Relaxed crystal structures

Rb2SeBr4 (P4/mmm), relaxed in r2SCAN+rVV10:
{"group": "P4/mmm", "cell": {"a": 7.579, "c": 4.479}, "sites": [["Rb", "2e", 0, 0.5, 0.5], ["Se", "1a", 0, 0, 0], ["Br", "4j", 0.244, 0.244, 0]]}

Rb2SnBr4 (P4/mmm), relaxed in r2SCAN+rVV10:
{"group": "P4/mmm", "cell": {"a": 8.068, "c": 4.168}, "sites": [["Rb", "2e", 0, 0.5, 0.5], ["Sn", "1a", 0, 0, 0], ["Br", "4j", 0.2481, 0.2481, 0]]}

Rb2HgCl4 (P4/mmm), relaxed in r2SCAN+rVV10:
{"group": "P4/mmm", "cell": {"a": 7.526, "c": 4.107}, "sites": [["Rb", "2e", 0, 0.5, 0.5], ["Hg", "1a", 0, 0, 0], ["Cl", "4j", 0.2394, 0.2394, 0]]}

Ag2PdCl4 (P4/mmm), relaxed in r2SCAN+rVV10:
{"group": "P4/mmm", "cell": {"a": 6.655, "c": 3.463}, "sites": [["Ag", "2e", 0, 0.5, 0.5], ["Pd", "1a", 0, 0, 0], ["Cl", "4j", 0.2447, 0.2447, 0]]}
